Relaxed structures from a DFT study of the reaction Si3H8(g) → Si2H5* + SiH3* (dissociative adsorption) at two neighbouring atoms of a step's edge (bare Si and bare Si) on otherwise H-covered Si(001)-2×1 with unrebonded SB steps

They can include metastable forms and reference structures, such as a clean host or a free molecule. Learned potentials proposed many of the starting structures, and made any amorphous part.

A slab (H106Si207, net moment 2 μB), relaxed in r2SCAN+rVV10 with the first 128 atoms held:
313
Lattice="15.3748 0 0 0 30.7495 0 0 0 27.5" pbc="T T F"
H 1.922 0.789 6
H 5.766 0.789 6
H 9.609 0.789 6
H 13.453 0.789 6
H 1.922 3.055 6
H 5.766 3.055 6
H 9.609 3.055 6
H 13.453 3.055 6
H 1.922 4.633 6
H 5.766 4.633 6
H 9.609 4.633 6
H 13.453 4.633 6
H 1.922 6.899 6
H 5.766 6.899 6
H 9.609 6.899 6
H 13.453 6.899 6
H 1.922 8.476 6
H 5.766 8.476 6
H 9.609 8.476 6
H 13.453 8.476 6
H 1.922 10.742 6
H 5.766 10.742 6
H 9.609 10.742 6
H 13.453 10.742 6
H 1.922 12.32 6
H 5.766 12.32 6
H 9.609 12.32 6
H 13.453 12.32 6
H 1.922 14.586 6
H 5.766 14.586 6
H 9.609 14.586 6
H 13.453 14.586 6
H 1.922 16.164 6
H 5.766 16.164 6
H 9.609 16.164 6
H 13.453 16.164 6
H 1.922 18.43 6
H 5.766 18.43 6
H 9.609 18.43 6
H 13.453 18.43 6
H 1.922 20.007 6
H 5.766 20.007 6
H 9.609 20.007 6
H 13.453 20.007 6
H 1.922 22.273 6
H 5.766 22.273 6
H 9.609 22.273 6
H 13.453 22.273 6
H 1.922 23.851 6
H 5.766 23.851 6
H 9.609 23.851 6
H 13.453 23.851 6
H 1.922 26.117 6
H 5.766 26.117 6
H 9.609 26.117 6
H 13.453 26.117 6
H 1.922 27.695 6
H 5.766 27.695 6
H 9.609 27.695 6
H 13.453 27.695 6
H 1.922 29.961 6
H 5.766 29.961 6
H 9.609 29.961 6
H 13.453 29.961 6
Si 1.922 1.922 6.968
Si 5.766 1.922 6.968
Si 9.609 1.922 6.968
Si 13.453 1.922 6.968
Si 1.922 5.766 6.968
Si 5.766 5.766 6.968
Si 9.609 5.766 6.968
Si 13.453 5.766 6.968
Si 1.922 9.609 6.968
Si 5.766 9.609 6.968
Si 9.609 9.609 6.968
Si 13.453 9.609 6.968
Si 1.922 13.453 6.968
Si 5.766 13.453 6.968
Si 9.609 13.453 6.968
Si 13.453 13.453 6.968
Si 1.922 17.297 6.968
Si 5.766 17.297 6.968
Si 9.609 17.297 6.968
Si 13.453 17.297 6.968
Si 1.922 21.14 6.968
Si 5.766 21.14 6.968
Si 9.609 21.14 6.968
Si 13.453 21.14 6.968
Si 1.922 24.984 6.968
Si 5.766 24.984 6.968
Si 9.609 24.984 6.968
Si 13.453 24.984 6.968
Si 1.922 28.828 6.968
Si 5.766 28.828 6.968
Si 9.609 28.828 6.968
Si 13.453 28.828 6.968
Si 0 1.922 8.327
Si 3.844 1.922 8.327
Si 7.687 1.922 8.327
Si 11.531 1.922 8.327
Si 0 5.766 8.327
Si 3.844 5.766 8.327
Si 7.687 5.766 8.327
Si 11.531 5.766 8.327
Si 0 9.609 8.327
Si 3.844 9.609 8.327
Si 7.687 9.609 8.327
Si 11.531 9.609 8.327
Si 0 13.453 8.327
Si 3.844 13.453 8.327
Si 7.687 13.453 8.327
Si 11.531 13.453 8.327
Si 0 17.297 8.327
Si 3.844 17.297 8.327
Si 7.687 17.297 8.327
Si 11.531 17.297 8.327
Si 0 21.14 8.327
Si 3.844 21.14 8.327
Si 7.687 21.14 8.327
Si 11.531 21.14 8.327
Si 0 24.984 8.327
Si 3.844 24.984 8.327
Si 7.687 24.984 8.327
Si 11.531 24.984 8.327
Si 0 28.828 8.327
Si 3.844 28.828 8.327
Si 7.687 28.828 8.327
Si 11.531 28.828 8.327
Si 0 0.001 9.624
Si 3.844 0.002 9.624
Si 7.687 0.001 9.624
Si 11.531 0.001 9.624
Si 0 7.686 9.624
Si 3.842 7.686 9.625
Si 7.686 7.686 9.624
Si 11.53 7.685 9.625
Si 0.002 3.842 9.743
Si 3.843 3.843 9.745
Si 7.685 3.842 9.743
Si 11.53 3.843 9.744
Si 3.861 11.514 9.716
Si 7.674 11.513 9.718
Si 11.548 11.514 9.718
Si 15.355 11.513 9.719
Si 3.865 15.373 9.683
Si 7.664 15.372 9.684
Si 11.557 15.37 9.687
Si 15.359 15.374 9.683
Si 3.878 19.218 9.683
Si 7.654 19.218 9.683
Si 11.565 19.217 9.684
Si 15.341 19.218 9.683
Si 3.863 23.065 9.686
Si 7.667 23.065 9.686
Si 11.551 23.065 9.686
Si 15.355 23.066 9.686
Si 3.86 26.923 9.714
Si 7.67 26.923 9.714
Si 11.548 26.923 9.714
Si 15.358 26.923 9.714
Si 1.922 0.021 10.932
Si 5.765 0.006 10.932
Si 9.609 0.019 10.932
Si 13.453 0.004 10.932
Si 1.921 7.667 10.933
Si 5.764 7.68 10.932
Si 9.607 7.664 10.934
Si 13.453 7.677 10.933
Si 1.925 15.334 10.989
Si 9.608 15.329 10.985
Si 1.922 19.219 10.954
Si 9.609 19.216 10.956
Si 1.922 23.11 10.995
Si 9.609 23.109 10.993
Si 9.605 3.837 11.148
Si 13.455 3.837 11.146
Si 1.921 11.445 11.054
Si 9.612 11.439 11.06
Si 5.767 11.516 11.142
Si 13.449 11.512 11.15
Si 5.765 15.387 11.1
Si 13.461 15.384 11.1
Si 5.766 19.217 11.126
Si 13.453 19.217 11.127
Si 5.765 23.051 11.099
Si 13.453 23.051 11.099
Si 5.765 26.919 11.14
Si 13.453 26.919 11.14
Si 1.922 26.994 11.052
Si 9.609 26.993 11.051
Si 1.922 3.843 11.153
Si 5.765 3.843 11.151
Si 1.928 13.393 12.326
Si 9.605 13.381 12.339
Si 1.923 17.288 12.269
Si 9.609 17.28 12.27
Si 1.922 21.151 12.268
Si 9.609 21.151 12.267
Si 1.922 25.055 12.334
Si 9.609 25.055 12.332
Si 1.922 1.831 12.416
Si 5.765 1.825 12.411
Si 9.608 1.828 12.415
Si 13.453 1.823 12.41
Si 9.601 5.846 12.409
Si 1.921 5.855 12.416
Si 5.764 5.861 12.411
Si 13.457 5.851 12.404
Si 1.92 9.488 12.401
Si 5.764 9.5 12.408
Si 9.607 9.481 12.408
Si 13.449 9.493 12.417
Si 1.922 28.949 12.399
Si 5.765 28.934 12.407
Si 9.609 28.948 12.399
Si 13.453 28.933 12.408
Si 5.764 13.476 12.5
Si 13.466 13.479 12.503
Si 5.767 17.293 12.525
Si 13.454 17.292 12.525
Si 5.765 21.143 12.522
Si 13.453 21.143 12.522
Si 5.765 24.956 12.495
Si 13.453 24.956 12.495
Si -0.001 1.209 13.629
Si 3.844 1.21 13.629
Si 7.686 1.209 13.629
Si 11.532 1.21 13.628
Si 11.53 6.444 13.616
Si 3.843 6.476 13.629
Si 7.685 6.473 13.629
Si 15.373 6.471 13.63
Si 11.527 8.846 13.617
Si 0 8.882 13.627
Si 3.842 8.888 13.625
Si 7.683 8.886 13.629
Si 0.001 29.547 13.624
Si 3.843 29.548 13.624
Si 7.688 29.547 13.624
Si 11.53 29.547 13.624
Si 7.759 13.536 13.743
Si 11.46 13.576 13.721
Si 0.09 13.483 13.773
Si 3.771 13.482 13.77
Si 0.113 17.297 13.764
Si 3.734 17.299 13.762
Si 7.799 17.302 13.765
Si 11.42 17.314 13.762
Si 0.111 21.14 13.762
Si 3.733 21.14 13.761
Si 7.798 21.145 13.76
Si 11.42 21.152 13.759
Si 0.071 24.957 13.768
Si 3.773 24.958 13.768
Si 7.758 24.96 13.767
Si 11.46 24.965 13.767
H 0.156 12.26 14.632
H 3.745 12.262 14.637
H 0.087 26.175 14.64
H 3.756 26.175 14.639
H 7.775 26.18 14.635
H 11.443 26.186 14.632
H 13.182 11.273 14.852
H 3.847 1.738 15.025
H 7.685 1.737 15.025
H 11.534 1.738 15.024
H 15.371 1.738 15.025
H 3.846 5.947 15.025
H 7.684 5.942 15.025
H 11.533 5.922 15.015
H 15.369 5.941 15.026
H 11.516 9.316 15.035
H 0.011 9.412 15.023
H 3.835 9.417 15.021
H 7.685 9.415 15.024
Si 0.721 15.39 15.003
Si 3.132 15.39 15
Si 8.408 15.394 15.015
Si 10.812 15.413 15.01
Si 0.719 19.22 14.98
Si 3.126 19.22 14.98
Si 8.407 19.227 14.98
Si 10.813 19.235 14.979
Si 0.716 23.05 14.996
Si 3.128 23.05 14.996
Si 8.404 23.055 14.996
Si 10.814 23.06 14.996
H 0.008 29.017 15.019
H 3.836 29.018 15.019
H 7.695 29.017 15.019
H 11.523 29.018 15.019
H 9.727 11.298 15.25
Si 12.784 11.702 16.219
H 13.29 13.091 16.423
H 0.183 15.405 16.395
H 3.672 15.408 16.391
H 7.863 15.421 16.403
H 11.373 15.418 16.392
H 0.183 19.22 16.373
H 3.663 19.22 16.373
H 7.869 19.227 16.373
H 11.352 19.229 16.371
H 0.18 23.032 16.389
H 3.664 23.032 16.389
H 7.866 23.034 16.388
H 11.351 23.037 16.388
Si 10.452 11.632 16.504
H 9.96 12.949 16.992
H 13.451 8.864 17.46
H 10.099 10.605 17.524
Si 13.843 10.269 17.743
H 15.321 10.383 17.65
H 13.426 10.605 19.13

A slab (H106Si207, net moment 2 μB), relaxed in r2SCAN+rVV10 with the first 128 atoms held:
313
Lattice="15.3748 0 0 0 30.7495 0 0 0 27.5" pbc="T T F"
H 1.922 0.789 6
H 5.766 0.789 6
H 9.609 0.789 6
H 13.453 0.789 6
H 1.922 3.055 6
H 5.766 3.055 6
H 9.609 3.055 6
H 13.453 3.055 6
H 1.922 4.633 6
H 5.766 4.633 6
H 9.609 4.633 6
H 13.453 4.633 6
H 1.922 6.899 6
H 5.766 6.899 6
H 9.609 6.899 6
H 13.453 6.899 6
H 1.922 8.476 6
H 5.766 8.476 6
H 9.609 8.476 6
H 13.453 8.476 6
H 1.922 10.742 6
H 5.766 10.742 6
H 9.609 10.742 6
H 13.453 10.742 6
H 1.922 12.32 6
H 5.766 12.32 6
H 9.609 12.32 6
H 13.453 12.32 6
H 1.922 14.586 6
H 5.766 14.586 6
H 9.609 14.586 6
H 13.453 14.586 6
H 1.922 16.164 6
H 5.766 16.164 6
H 9.609 16.164 6
H 13.453 16.164 6
H 1.922 18.43 6
H 5.766 18.43 6
H 9.609 18.43 6
H 13.453 18.43 6
H 1.922 20.007 6
H 5.766 20.007 6
H 9.609 20.007 6
H 13.453 20.007 6
H 1.922 22.273 6
H 5.766 22.273 6
H 9.609 22.273 6
H 13.453 22.273 6
H 1.922 23.851 6
H 5.766 23.851 6
H 9.609 23.851 6
H 13.453 23.851 6
H 1.922 26.117 6
H 5.766 26.117 6
H 9.609 26.117 6
H 13.453 26.117 6
H 1.922 27.695 6
H 5.766 27.695 6
H 9.609 27.695 6
H 13.453 27.695 6
H 1.922 29.961 6
H 5.766 29.961 6
H 9.609 29.961 6
H 13.453 29.961 6
Si 1.922 1.922 6.968
Si 5.766 1.922 6.968
Si 9.609 1.922 6.968
Si 13.453 1.922 6.968
Si 1.922 5.766 6.968
Si 5.766 5.766 6.968
Si 9.609 5.766 6.968
Si 13.453 5.766 6.968
Si 1.922 9.609 6.968
Si 5.766 9.609 6.968
Si 9.609 9.609 6.968
Si 13.453 9.609 6.968
Si 1.922 13.453 6.968
Si 5.766 13.453 6.968
Si 9.609 13.453 6.968
Si 13.453 13.453 6.968
Si 1.922 17.297 6.968
Si 5.766 17.297 6.968
Si 9.609 17.297 6.968
Si 13.453 17.297 6.968
Si 1.922 21.14 6.968
Si 5.766 21.14 6.968
Si 9.609 21.14 6.968
Si 13.453 21.14 6.968
Si 1.922 24.984 6.968
Si 5.766 24.984 6.968
Si 9.609 24.984 6.968
Si 13.453 24.984 6.968
Si 1.922 28.828 6.968
Si 5.766 28.828 6.968
Si 9.609 28.828 6.968
Si 13.453 28.828 6.968
Si 0 1.922 8.327
Si 3.844 1.922 8.327
Si 7.687 1.922 8.327
Si 11.531 1.922 8.327
Si 0 5.766 8.327
Si 3.844 5.766 8.327
Si 7.687 5.766 8.327
Si 11.531 5.766 8.327
Si 0 9.609 8.327
Si 3.844 9.609 8.327
Si 7.687 9.609 8.327
Si 11.531 9.609 8.327
Si 0 13.453 8.327
Si 3.844 13.453 8.327
Si 7.687 13.453 8.327
Si 11.531 13.453 8.327
Si 0 17.297 8.327
Si 3.844 17.297 8.327
Si 7.687 17.297 8.327
Si 11.531 17.297 8.327
Si 0 21.14 8.327
Si 3.844 21.14 8.327
Si 7.687 21.14 8.327
Si 11.531 21.14 8.327
Si 0 24.984 8.327
Si 3.844 24.984 8.327
Si 7.687 24.984 8.327
Si 11.531 24.984 8.327
Si 0 28.828 8.327
Si 3.844 28.828 8.327
Si 7.687 28.828 8.327
Si 11.531 28.828 8.327
Si 0 0.001 9.624
Si 3.844 0.002 9.624
Si 7.687 0.001 9.624
Si 11.531 0.001 9.624
Si 0 7.686 9.624
Si 3.843 7.686 9.625
Si 7.686 7.686 9.624
Si 11.53 7.685 9.625
Si 0.002 3.842 9.743
Si 3.843 3.843 9.745
Si 7.686 3.842 9.743
Si 11.53 3.843 9.744
Si 3.861 11.514 9.716
Si 7.673 11.513 9.718
Si 11.547 11.514 9.718
Si 15.355 11.513 9.719
Si 3.866 15.374 9.682
Si 7.664 15.371 9.685
Si 11.556 15.371 9.687
Si 15.359 15.374 9.683
Si 3.878 19.218 9.683
Si 7.654 19.218 9.683
Si 11.565 19.217 9.684
Si 15.341 19.218 9.683
Si 3.864 23.065 9.686
Si 7.667 23.065 9.686
Si 11.551 23.065 9.686
Si 15.355 23.065 9.686
Si 3.861 26.923 9.714
Si 7.67 26.923 9.714
Si 11.548 26.923 9.714
Si 15.358 26.923 9.714
Si 1.922 0.021 10.932
Si 5.765 0.006 10.932
Si 9.609 0.018 10.932
Si 13.453 0.004 10.932
Si 1.921 7.667 10.933
Si 5.764 7.68 10.933
Si 9.607 7.663 10.933
Si 13.453 7.677 10.933
Si 1.926 15.334 10.988
Si 9.608 15.327 10.986
Si 1.922 19.219 10.954
Si 9.609 19.214 10.957
Si 1.922 23.11 10.994
Si 9.609 23.109 10.993
Si 9.606 3.837 11.148
Si 13.455 3.837 11.146
Si 1.922 11.446 11.054
Si 9.611 11.439 11.061
Si 5.767 11.516 11.142
Si 13.449 11.512 11.15
Si 5.764 15.385 11.1
Si 13.46 15.385 11.1
Si 5.766 19.216 11.127
Si 13.453 19.217 11.127
Si 5.765 23.051 11.099
Si 13.453 23.051 11.099
Si 5.765 26.919 11.14
Si 13.453 26.918 11.14
Si 1.922 26.994 11.052
Si 9.609 26.993 11.051
Si 1.922 3.843 11.153
Si 5.765 3.842 11.151
Si 1.929 13.393 12.326
Si 9.602 13.381 12.34
Si 1.923 17.288 12.269
Si 9.608 17.278 12.272
Si 1.922 21.151 12.268
Si 9.609 21.151 12.267
Si 1.922 25.055 12.334
Si 9.609 25.054 12.332
Si 1.922 1.831 12.416
Si 5.765 1.825 12.411
Si 9.608 1.828 12.415
Si 13.453 1.823 12.41
Si 9.601 5.846 12.409
Si 1.921 5.855 12.416
Si 5.764 5.86 12.411
Si 13.457 5.852 12.405
Si 1.92 9.488 12.401
Si 5.764 9.5 12.408
Si 9.606 9.481 12.407
Si 13.449 9.493 12.417
Si 1.922 28.949 12.399
Si 5.765 28.934 12.407
Si 9.609 28.948 12.399
Si 13.453 28.933 12.408
Si 5.766 13.476 12.502
Si 13.467 13.478 12.503
Si 5.768 17.292 12.526
Si 13.454 17.292 12.526
Si 5.765 21.143 12.522
Si 13.453 21.143 12.522
Si 5.765 24.956 12.495
Si 13.453 24.956 12.495
Si -0.001 1.209 13.629
Si 3.844 1.21 13.629
Si 7.686 1.209 13.629
Si 11.532 1.21 13.628
Si 11.529 6.444 13.616
Si 3.843 6.476 13.629
Si 7.685 6.473 13.629
Si 15.373 6.471 13.63
Si 11.526 8.847 13.616
Si 0.001 8.882 13.626
Si 3.842 8.888 13.625
Si 7.683 8.886 13.629
Si 0.001 29.547 13.624
Si 3.843 29.548 13.624
Si 7.688 29.547 13.624
Si 11.53 29.547 13.624
Si 7.758 13.525 13.75
Si 11.459 13.578 13.718
Si 0.09 13.484 13.772
Si 3.773 13.481 13.77
Si 0.113 17.297 13.764
Si 3.734 17.298 13.762
Si 7.799 17.3 13.767
Si 11.419 17.312 13.763
Si 0.111 21.14 13.762
Si 3.733 21.14 13.761
Si 7.798 21.146 13.76
Si 11.42 21.15 13.76
Si 0.071 24.957 13.768
Si 3.773 24.957 13.768
Si 7.758 24.961 13.767
Si 11.46 24.964 13.767
H 0.156 12.261 14.631
H 3.744 12.262 14.638
H 0.087 26.175 14.64
H 3.756 26.175 14.639
H 7.775 26.181 14.635
H 11.443 26.185 14.633
H 13.194 11.27 14.85
H 3.847 1.738 15.025
H 7.685 1.737 15.025
H 11.534 1.738 15.024
H 15.371 1.738 15.025
H 3.846 5.947 15.025
H 7.684 5.941 15.024
H 11.533 5.923 15.015
H 15.369 5.942 15.026
H 11.515 9.318 15.034
H 0.012 9.413 15.022
H 3.835 9.417 15.021
H 7.687 9.415 15.025
Si 0.722 15.39 15.003
Si 3.132 15.389 15
Si 8.404 15.389 15.015
Si 10.808 15.41 15.014
Si 0.719 19.219 14.98
Si 3.127 19.219 14.979
Si 8.406 19.228 14.98
Si 10.812 19.234 14.979
Si 0.716 23.05 14.996
Si 3.128 23.05 14.996
Si 8.404 23.056 14.996
Si 10.814 23.059 14.996
H 0.008 29.017 15.019
H 3.836 29.018 15.019
H 7.695 29.017 15.019
H 11.523 29.019 15.019
H 9.73 11.343 15.234
Si 12.791 11.694 16.217
H 13.275 13.091 16.418
H 0.182 15.404 16.394
H 3.671 15.408 16.391
H 7.862 15.418 16.404
H 11.371 15.415 16.395
H 0.183 19.22 16.373
H 3.663 19.22 16.373
H 7.868 19.228 16.373
H 11.351 19.229 16.372
H 0.18 23.032 16.389
H 3.664 23.032 16.389
H 7.866 23.035 16.388
H 11.351 23.037 16.389
Si 10.462 11.578 16.506
H 9.968 12.848 17.104
H 13.52 8.868 17.45
H 10.126 10.467 17.44
Si 13.875 10.281 17.742
H 15.35 10.432 17.66
H 13.439 10.601 19.126

A slab (H106Si207, net moment 2 μB), relaxed in r2SCAN+rVV10 with the first 128 atoms held:
313
Lattice="15.3748 0 0 0 30.7495 0 0 0 27.5" pbc="T T F"
H 1.922 0.789 6
H 5.766 0.789 6
H 9.609 0.789 6
H 13.453 0.789 6
H 1.922 3.055 6
H 5.766 3.055 6
H 9.609 3.055 6
H 13.453 3.055 6
H 1.922 4.633 6
H 5.766 4.633 6
H 9.609 4.633 6
H 13.453 4.633 6
H 1.922 6.899 6
H 5.766 6.899 6
H 9.609 6.899 6
H 13.453 6.899 6
H 1.922 8.476 6
H 5.766 8.476 6
H 9.609 8.476 6
H 13.453 8.476 6
H 1.922 10.742 6
H 5.766 10.742 6
H 9.609 10.742 6
H 13.453 10.742 6
H 1.922 12.32 6
H 5.766 12.32 6
H 9.609 12.32 6
H 13.453 12.32 6
H 1.922 14.586 6
H 5.766 14.586 6
H 9.609 14.586 6
H 13.453 14.586 6
H 1.922 16.164 6
H 5.766 16.164 6
H 9.609 16.164 6
H 13.453 16.164 6
H 1.922 18.43 6
H 5.766 18.43 6
H 9.609 18.43 6
H 13.453 18.43 6
H 1.922 20.007 6
H 5.766 20.007 6
H 9.609 20.007 6
H 13.453 20.007 6
H 1.922 22.273 6
H 5.766 22.273 6
H 9.609 22.273 6
H 13.453 22.273 6
H 1.922 23.851 6
H 5.766 23.851 6
H 9.609 23.851 6
H 13.453 23.851 6
H 1.922 26.117 6
H 5.766 26.117 6
H 9.609 26.117 6
H 13.453 26.117 6
H 1.922 27.695 6
H 5.766 27.695 6
H 9.609 27.695 6
H 13.453 27.695 6
H 1.922 29.961 6
H 5.766 29.961 6
H 9.609 29.961 6
H 13.453 29.961 6
Si 1.922 1.922 6.968
Si 5.766 1.922 6.968
Si 9.609 1.922 6.968
Si 13.453 1.922 6.968
Si 1.922 5.766 6.968
Si 5.766 5.766 6.968
Si 9.609 5.766 6.968
Si 13.453 5.766 6.968
Si 1.922 9.609 6.968
Si 5.766 9.609 6.968
Si 9.609 9.609 6.968
Si 13.453 9.609 6.968
Si 1.922 13.453 6.968
Si 5.766 13.453 6.968
Si 9.609 13.453 6.968
Si 13.453 13.453 6.968
Si 1.922 17.297 6.968
Si 5.766 17.297 6.968
Si 9.609 17.297 6.968
Si 13.453 17.297 6.968
Si 1.922 21.14 6.968
Si 5.766 21.14 6.968
Si 9.609 21.14 6.968
Si 13.453 21.14 6.968
Si 1.922 24.984 6.968
Si 5.766 24.984 6.968
Si 9.609 24.984 6.968
Si 13.453 24.984 6.968
Si 1.922 28.828 6.968
Si 5.766 28.828 6.968
Si 9.609 28.828 6.968
Si 13.453 28.828 6.968
Si 0 1.922 8.327
Si 3.844 1.922 8.327
Si 7.687 1.922 8.327
Si 11.531 1.922 8.327
Si 0 5.766 8.327
Si 3.844 5.766 8.327
Si 7.687 5.766 8.327
Si 11.531 5.766 8.327
Si 0 9.609 8.327
Si 3.844 9.609 8.327
Si 7.687 9.609 8.327
Si 11.531 9.609 8.327
Si 0 13.453 8.327
Si 3.844 13.453 8.327
Si 7.687 13.453 8.327
Si 11.531 13.453 8.327
Si 0 17.297 8.327
Si 3.844 17.297 8.327
Si 7.687 17.297 8.327
Si 11.531 17.297 8.327
Si 0 21.14 8.327
Si 3.844 21.14 8.327
Si 7.687 21.14 8.327
Si 11.531 21.14 8.327
Si 0 24.984 8.327
Si 3.844 24.984 8.327
Si 7.687 24.984 8.327
Si 11.531 24.984 8.327
Si 0 28.828 8.327
Si 3.844 28.828 8.327
Si 7.687 28.828 8.327
Si 11.531 28.828 8.327
Si 0 0.001 9.624
Si 3.844 0.002 9.624
Si 7.687 0.001 9.624
Si 11.531 0.001 9.624
Si 0 7.686 9.624
Si 3.843 7.686 9.625
Si 7.686 7.686 9.624
Si 11.53 7.685 9.625
Si 0.002 3.842 9.743
Si 3.843 3.843 9.745
Si 7.685 3.842 9.743
Si 11.53 3.843 9.744
Si 3.861 11.514 9.716
Si 7.673 11.513 9.718
Si 11.547 11.514 9.718
Si 15.356 11.513 9.719
Si 3.866 15.374 9.682
Si 7.663 15.371 9.685
Si 11.556 15.371 9.687
Si 15.359 15.373 9.683
Si 3.878 19.218 9.683
Si 7.653 19.218 9.683
Si 11.565 19.217 9.684
Si 15.341 19.218 9.683
Si 3.864 23.065 9.686
Si 7.667 23.065 9.686
Si 11.551 23.065 9.686
Si 15.355 23.066 9.686
Si 3.86 26.923 9.714
Si 7.67 26.923 9.714
Si 11.548 26.923 9.714
Si 15.358 26.923 9.714
Si 1.922 0.021 10.932
Si 5.765 0.006 10.932
Si 9.609 0.018 10.932
Si 13.453 0.004 10.932
Si 1.921 7.667 10.933
Si 5.764 7.68 10.933
Si 9.607 7.663 10.933
Si 13.452 7.677 10.933
Si 1.926 15.334 10.988
Si 9.608 15.328 10.985
Si 1.922 19.219 10.954
Si 9.608 19.215 10.956
Si 1.922 23.11 10.994
Si 9.609 23.109 10.993
Si 9.605 3.837 11.148
Si 13.455 3.837 11.146
Si 1.922 11.445 11.054
Si 9.611 11.438 11.06
Si 5.767 11.516 11.142
Si 13.449 11.512 11.149
Si 5.764 15.386 11.1
Si 13.46 15.386 11.099
Si 5.766 19.217 11.127
Si 13.453 19.217 11.126
Si 5.765 23.051 11.099
Si 13.453 23.051 11.099
Si 5.765 26.919 11.14
Si 13.453 26.918 11.14
Si 1.922 26.994 11.052
Si 9.609 26.993 11.051
Si 1.922 3.843 11.153
Si 5.765 3.842 11.151
Si 1.929 13.393 12.326
Si 9.602 13.38 12.339
Si 1.923 17.288 12.269
Si 9.607 17.28 12.271
Si 1.922 21.151 12.268
Si 9.609 21.151 12.267
Si 1.922 25.055 12.334
Si 9.609 25.054 12.332
Si 1.922 1.831 12.416
Si 5.765 1.825 12.411
Si 9.608 1.828 12.415
Si 13.453 1.823 12.41
Si 9.601 5.846 12.409
Si 1.921 5.855 12.416
Si 5.764 5.86 12.411
Si 13.457 5.851 12.405
Si 1.92 9.488 12.401
Si 5.764 9.5 12.408
Si 9.606 9.48 12.407
Si 13.449 9.493 12.417
Si 1.922 28.949 12.399
Si 5.765 28.934 12.407
Si 9.609 28.948 12.399
Si 13.453 28.933 12.408
Si 5.766 13.477 12.502
Si 13.468 13.478 12.502
Si 5.768 17.292 12.525
Si 13.454 17.293 12.525
Si 5.765 21.143 12.522
Si 13.453 21.143 12.522
Si 5.765 24.956 12.495
Si 13.453 24.956 12.495
Si -0.001 1.209 13.629
Si 3.844 1.21 13.629
Si 7.686 1.209 13.629
Si 11.532 1.21 13.628
Si 11.529 6.444 13.616
Si 3.843 6.476 13.629
Si 7.685 6.473 13.629
Si 15.373 6.471 13.63
Si 11.526 8.846 13.616
Si 0 8.882 13.626
Si 3.842 8.888 13.625
Si 7.683 8.886 13.629
Si 0.001 29.547 13.624
Si 3.843 29.548 13.624
Si 7.688 29.547 13.624
Si 11.53 29.547 13.624
Si 7.758 13.527 13.749
Si 11.46 13.583 13.715
Si 0.09 13.484 13.772
Si 3.773 13.482 13.771
Si 0.113 17.298 13.764
Si 3.734 17.298 13.762
Si 7.799 17.301 13.767
Si 11.419 17.314 13.761
Si 0.111 21.14 13.762
Si 3.733 21.14 13.761
Si 7.798 21.146 13.76
Si 11.42 21.151 13.76
Si 0.071 24.957 13.768
Si 3.773 24.958 13.768
Si 7.758 24.961 13.767
Si 11.46 24.964 13.767
H 0.154 12.261 14.632
H 3.745 12.262 14.639
H 0.087 26.175 14.64
H 3.756 26.175 14.639
H 7.775 26.181 14.635
H 11.443 26.185 14.633
H 13.179 11.282 14.843
H 3.847 1.738 15.025
H 7.684 1.737 15.025
H 11.534 1.738 15.024
H 15.371 1.738 15.025
H 3.846 5.947 15.025
H 7.684 5.941 15.024
H 11.533 5.923 15.015
H 15.369 5.941 15.026
H 11.514 9.317 15.033
H 0.011 9.413 15.022
H 3.835 9.417 15.021
H 7.686 9.414 15.025
Si 0.721 15.391 15.003
Si 3.132 15.39 15
Si 8.405 15.391 15.014
Si 10.809 15.413 15.012
Si 0.719 19.22 14.98
Si 3.126 19.22 14.98
Si 8.406 19.228 14.98
Si 10.811 19.234 14.98
Si 0.716 23.05 14.996
Si 3.128 23.05 14.996
Si 8.404 23.056 14.996
Si 10.814 23.059 14.996
H 0.008 29.017 15.019
H 3.836 29.018 15.019
H 7.695 29.017 15.019
H 11.523 29.018 15.019
H 9.724 11.322 15.22
Si 12.775 11.696 16.214
H 13.278 13.082 16.434
H 0.181 15.405 16.394
H 3.671 15.409 16.392
H 7.865 15.416 16.404
H 11.374 15.417 16.393
H 0.183 19.22 16.373
H 3.663 19.22 16.373
H 7.868 19.228 16.373
H 11.351 19.228 16.372
H 0.18 23.032 16.389
H 3.664 23.032 16.389
H 7.866 23.035 16.388
H 11.351 23.036 16.389
Si 10.442 11.616 16.487
H 9.95 12.918 17.015
H 13.445 8.841 17.412
H 10.087 10.556 17.472
Si 13.823 10.243 17.727
H 15.302 10.369 17.657
H 13.383 10.553 19.112
